Relaxed crystal structures

TeSO5 (P-1), relaxed in r2SCAN+D4:
{"group": "P-1", "cell": {"a": 8.2, "b": 8.374, "c": 11.818, "alpha": 82.47, "beta": 70.78, "gamma": 81.49}, "sites": [["Te", "2i", 0.0498, 0.2233, 0.2253], ["Te", "2i", 0.0736, 0.8205, 0.1579], ["Te", "2i", 0.4014, 0.2543, 0.3455], ["Te", "2i", 0.435, 0.6891, 0.2621], ["S", "2i", 0.186, 0.3455, 0.6017], ["S", "2i", 0.2258, 0.8304, 0.523], ["S", "2i", 0.2464, 0.3877, 0.9577], ["S", "2i", 0.3099, 0.8977, 0.8799], ["O", "2i", 0.0316, 0.859, 0.5882], ["O", "2i", 0.0813, 0.4851, 0.6556], ["O", "2i", 0.1097, 0.1907, 0.6717], ["O", "2i", 0.1271, 0.9231, 0.8779], ["O", "2i", 0.138, -0.0021, 0.2158], ["O", "2i", 0.1722, 0.3405, 0.4766], ["O", "2i", 0.1719, 0.5257, 0.0259], ["O", "2i", 0.198, 0.2325, 0.0388], ["O", "2i", 0.2009, 0.3822, 0.8493], ["O", "2i", 0.23, 0.6762, 0.2205], ["O", "2i", 0.2555, 0.2754, 0.2449], ["O", "2i", 0.2464, 0.6999, 0.4418], ["O", "2i", 0.2901, 0.9747, 0.4506], ["O", "2i", 0.3042, 0.8793, 0.0088], ["O", "2i", 0.3046, 0.7732, 0.6175], ["O", "2i", 0.371, 0.3257, 0.5875], ["O", "2i", 0.393, 0.7402, 0.8287], ["O", "2i", 0.4106, 0.0265, 0.8128], ["O", "2i", 0.4454, 0.3743, 0.9175], ["O", "2i", 0.4536, 0.4707, 0.3176]]}

TeO2 (Pbca), relaxed in r2SCAN+D4:
{"group": "Pbca", "cell": {"a": 12.191, "b": 5.412, "c": 5.611}, "sites": [["Te", "8c", 0.1173, 0.0227, 0.3782], ["O", "8c", 0.0286, 0.6382, 0.1692], ["O", "8c", 0.1663, 0.2165, 0.0833]]}

UTeO5 (Pbcm), relaxed in r2SCAN+D4:
{"group": "Pbcm", "cell": {"a": 5.313, "b": 10.176, "c": 7.801}, "sites": [["U", "4d", 0.0313, 0.0141, 0.25], ["Te", "4c", 0.373, 0.25, 0], ["O", "8e", 0.1512, 0.1037, -0.023], ["O", "4d", 0.2687, 0.2137, 0.25], ["O", "4d", 0.3111, -0.0862, 0.25], ["O", "4d", -0.2439, 0.1142, 0.25]]}

Te4O9 (R-3), relaxed in r2SCAN+D4:
{"group": "R-3", "cell": {"a": 9.336, "c": 14.586}, "sites": [["Te", "6c", 0, 0, 0.1821], ["Te", "18f", 0.2638, -0.0214, 0.5798], ["O", "18f", 0.3655, -0.1543, 0.5661], ["O", "18f", 0.4931, 0.1783, 0.5921], ["O", "18f", 0.031, -0.2281, 0.5457]]}

TeSO6 (P-1), relaxed in r2SCAN+D4:
{"group": "P-1", "cell": {"a": 5.102, "b": 5.105, "c": 7.906, "alpha": 90.7, "beta": 94.52, "gamma": 87.6}, "sites": [["Te", "1a", 0, 0, 0], ["Te", "1e", 0.5, 0.5, 0], ["S", "2i", -0.2659, 0.196, 0.3362], ["O", "2i", -0.2031, 0.3057, -0.08], ["O", "2i", -0.3119, -0.1877, 0.0015], ["O", "2i", -0.017, 0.1117, 0.2357], ["O", "2i", -0.3711, 0.4545, 0.2375], ["O", "2i", -0.4561, 0.0021, 0.3182], ["O", "2i", -0.1602, 0.2853, 0.496]]}

Te3SO12 (P-1), relaxed in r2SCAN+D4:
{"group": "P-1", "cell": {"a": 5.197, "b": 4.883, "c": 15.268, "alpha": 86.58, "beta": 94.12, "gamma": 89.26}, "sites": [["Te", "1a", 0, 0, 0], ["Te", "1e", 0.5, 0.5, 0], ["Te", "2i", -0.0041, -0.0496, 0.2345], ["Te", "2i", 0.491, 0.4516, 0.2337], ["S", "2i", 0.2381, 0.6106, 0.4121], ["O", "2i", -0.3208, 0.1845, -0.0334], ["O", "2i", 0.1808, 0.3267, -0.0319], ["O", "2i", -0.0063, 0.1181, 0.1176], ["O", "2i", 0.5027, 0.3338, 0.1169], ["O", "2i", 0.1742, 0.6392, 0.1952], ["O", "2i", 0.8052, 0.2565, 0.2728], ["O", "2i", 0.6786, 0.7751, 0.2036], ["O", "2i", 0.3098, 0.1289, 0.2675], ["O", "2i", 0.4721, 0.5948, 0.3497], ["O", "2i", 0.0149, 0.781, 0.3526], ["O", "2i", 0.1358, 0.3472, 0.4286], ["O", "2i", 0.3328, 0.7767, 0.4793]]}

WTe2SO12 (P-1), relaxed in r2SCAN+D4:
{"group": "P-1", "cell": {"a": 5.22, "b": 4.931, "c": 15.308, "alpha": 86.83, "beta": 93.83, "gamma": 89.16}, "sites": [["W", "1a", 0, 0, 0], ["W", "1e", 0.5, 0.5, 0], ["Te", "2i", -0.0007, -0.0482, 0.2368], ["Te", "2i", 0.4951, 0.4522, 0.236], ["S", "2i", 0.24, 0.6138, 0.4134], ["O", "2i", -0.3128, 0.193, -0.0276], ["O", "2i", 0.1882, 0.3157, -0.0236], ["O", "2i", -0.0087, 0.0979, 0.1189], ["O", "2i", 0.5087, 0.3539, 0.1183], ["O", "2i", 0.1826, 0.644, 0.1971], ["O", "2i", 0.8059, 0.2552, 0.2749], ["O", "2i", 0.6866, 0.7714, 0.2063], ["O", "2i", 0.3108, 0.1329, 0.268], ["O", "2i", 0.4745, 0.5974, 0.3516], ["O", "2i", 0.0198, 0.7854, 0.3547], ["O", "2i", 0.137, 0.3532, 0.4289], ["O", "2i", 0.3333, 0.7767, 0.4811]]}

TeSeO5 (P-1), relaxed in r2SCAN+D4:
{"group": "P-1", "cell": {"a": 4.648, "b": 5.382, "c": 8.187, "alpha": 87.59, "beta": 100.08, "gamma": 88.89}, "sites": [["Te", "1a", 0, 0, 0], ["Te", "1e", 0.5, 0.5, 0], ["Se", "2i", -0.1846, 0.2133, 0.3533], ["O", "2i", -0.2798, 0.2566, -0.0968], ["O", "2i", -0.2777, -0.2439, -0.0879], ["O", "2i", 0.1427, 0.2568, 0.4474], ["O", "2i", -0.2322, 0.4788, 0.2076], ["O", "2i", -0.14, -0.0178, 0.2064]]}

TeSO6 (P-1), relaxed in r2SCAN+D4:
{"group": "P-1", "cell": {"a": 4.838, "b": 5.22, "c": 8.133, "alpha": 87.01, "beta": 96.65, "gamma": 87.9}, "sites": [["Te", "1a", 0, 0, 0], ["Te", "1e", 0.5, 0.5, 0], ["S", "2i", -0.1266, 0.2601, 0.3365], ["O", "2i", -0.2131, 0.3026, -0.088], ["O", "2i", -0.3209, -0.1948, -0.0599], ["O", "2i", -0.2964, 0.4835, 0.2195], ["O", "2i", -0.1254, 0.0263, 0.2173], ["O", "2i", 0.1441, 0.3511, 0.3722], ["O", "2i", -0.2888, 0.1758, 0.4604]]}

Te3SO12 (P21), relaxed in r2SCAN+D4:
{"group": "P2_1", "cell": {"a": 5.197, "b": 4.88, "c": 15.147, "beta": 95.71}, "sites": [["Te", "2a", 0.2504, 0, 0.0006], ["Te", "2a", 0.3728, -0.0052, 0.2367], ["Te", "2a", -0.1226, 0.4965, 0.2353], ["S", "2a", 0.218, 0.6915, 0.4154], ["O", "2a", 0.5516, 0.1801, -0.0337], ["O", "2a", 0.0554, 0.3227, -0.0321], ["O", "2a", 0.3137, 0.1412, 0.1189], ["O", "2a", -0.1916, 0.356, 0.1176], ["O", "2a", 0.1737, 0.6777, 0.1967], ["O", "2a", -0.4172, 0.3089, 0.2744], ["O", "2a", -0.3252, 0.8151, 0.2046], ["O", "2a", 0.0764, 0.1807, 0.271], ["O", "2a", -0.0456, 0.6652, 0.352], ["O", "2a", 0.4149, 0.8432, 0.3551], ["O", "2a", 0.3282, 0.4307, 0.4339], ["O", "2a", 0.1572, 0.8774, 0.4814]]}

Te3SO12 (P-1), relaxed in r2SCAN:
{"group": "P-1", "cell": {"a": 5.204, "b": 4.912, "c": 15.653, "alpha": 85.85, "beta": 93.88, "gamma": 89.27}, "sites": [["Te", "1a", 0, 0, 0], ["Te", "1e", 0.5, 0.5, 0], ["Te", "2i", -0.004, -0.0588, 0.2297], ["Te", "2i", 0.4908, 0.4428, 0.229], ["S", "2i", 0.2386, 0.6, 0.4041], ["O", "2i", -0.3197, 0.1869, -0.0321], ["O", "2i", 0.1818, 0.3265, -0.0307], ["O", "2i", -0.0063, 0.1111, 0.1152], ["O", "2i", 0.503, 0.3319, 0.1146], ["O", "2i", 0.1758, 0.6333, 0.1915], ["O", "2i", 0.8042, 0.245, 0.2667], ["O", "2i", 0.6795, 0.766, 0.2002], ["O", "2i", 0.3081, 0.1204, 0.2618], ["O", "2i", 0.4715, 0.578, 0.3428], ["O", "2i", 0.0153, 0.7681, 0.345], ["O", "2i", 0.1335, 0.3402, 0.423], ["O", "2i", 0.3358, 0.7685, 0.4676]]}

Te3SO12 (P-1), relaxed in r2SCAN+D4:
{"group": "P-1", "cell": {"a": 5.201, "b": 4.88, "c": 30.233, "alpha": 90.29, "beta": 86.03, "gamma": 90.02}, "sites": [["Te", "1a", 0, 0, 0], ["Te", "1e", 0.5, 0.5, 0], ["Te", "1g", 0, 0.5, 0.5], ["Te", "1f", 0.5, 0, 0.5], ["Te", "2i", 0.0068, 0.0039, 0.1181], ["Te", "2i", -0.4931, 0.5042, 0.1183], ["Te", "2i", -0.4866, 0.503, 0.2363], ["Te", "2i", 0.0186, 1.0047, 0.2358], ["S", "2i", 0.2706, 0.2044, 0.3258], ["S", "2i", -0.2502, 0.7002, 0.4104], ["O", "2i", 0.3193, 0.1786, -0.0165], ["O", "2i", -0.1809, 0.3201, -0.0166], ["O", "2i", 0.0034, 0.1425, 0.059], ["O", "2i", 0.5036, 0.362, 0.0591], ["O", "2i", -0.1746, 0.6834, 0.1014], ["O", "2i", 0.1863, 0.3267, 0.1344], ["O", "2i", 0.3265, 0.8249, 0.1017], ["O", "2i", -0.3119, 0.1842, 0.1348], ["O", "2i", -0.4878, 0.6475, 0.1775], ["O", "2i", 0.0074, 0.8616, 0.177], ["O", "2i", 0.3336, 0.1852, 0.2164], ["O", "2i", -0.295, 0.8172, 0.2553], ["O", "2i", -0.169, 0.3223, 0.2203], ["O", "2i", 0.2006, 0.6896, 0.2536], ["O", "2i", 0.038, 0.1752, 0.2941], ["O", "2i", 0.4976, 0.352, 0.2954], ["O", "2i", 0.3704, 0.9441, 0.3355], ["O", "2i", 0.1776, 0.3937, 0.3584], ["O", "2i", -0.3036, 0.6973, 0.5228], ["O", "2i", 0.1935, 0.808, 0.5176], ["O", "2i", -0.0202, 0.6732, 0.4425], ["O", "2i", -0.4815, 0.8322, 0.4418], ["O", "2i", -0.3436, 0.4398, 0.3988], ["O", "2i", -0.1595, 0.8971, 0.3792]]}

Te3SO12 (P-1), relaxed in r2SCAN+D4:
{"group": "P-1", "cell": {"a": 5.199, "b": 9.736, "c": 15.752, "alpha": 98.9, "beta": 93.34, "gamma": 90}, "sites": [["Te", "1a", 0, 0, 0], ["Te", "1c", 0, 0.5, 0], ["Te", "2i", 0.5001, 0.2504, 0.0009], ["Te", "2i", -0.0237, 0.057, 0.2292], ["Te", "2i", -0.0119, 0.5566, 0.2284], ["Te", "2i", 0.4765, 0.3077, 0.2296], ["Te", "2i", 0.488, 0.8076, 0.228], ["S", "2i", 0.2358, 0.4683, 0.4053], ["S", "2i", 0.7356, -0.0154, 0.4049], ["O", "2i", -0.3185, 0.0816, -0.0319], ["O", "2i", -0.3196, 0.5804, -0.032], ["O", "2i", 0.1802, 0.154, -0.0308], ["O", "2i", 0.1818, 0.6519, -0.0331], ["O", "2i", -0.0048, 0.1002, 0.1151], ["O", "2i", -0.0087, 0.6012, 0.1143], ["O", "2i", 0.4956, 0.2069, 0.1156], ["O", "2i", 0.4907, 0.7065, 0.1139], ["O", "2i", 0.1669, 0.3882, 0.1896], ["O", "2i", 0.6696, 0.4585, 0.1986], ["O", "2i", 0.667, 0.9564, 0.1891], ["O", "2i", 0.1696, 0.8908, 0.1982], ["O", "2i", 0.7861, 0.2235, 0.2668], ["O", "2i", 0.7994, 0.7214, 0.2644], ["O", "2i", 0.2859, 0.1598, 0.2667], ["O", "2i", 0.2997, 0.661, 0.2644], ["O", "2i", 0.4611, 0.4201, 0.3425], ["O", "2i", -0.0008, 0.5044, 0.3421], ["O", "2i", 0.1435, 0.3545, 0.4409], ["O", "2i", 0.3322, 0.5933, 0.4546], ["O", "2i", 0.961, 0.0009, 0.342], ["O", "2i", 0.499, 0.917, 0.3416], ["O", "2i", 0.6438, 0.1163, 0.4404], ["O", "2i", 0.8314, 0.8843, 0.4543]]}
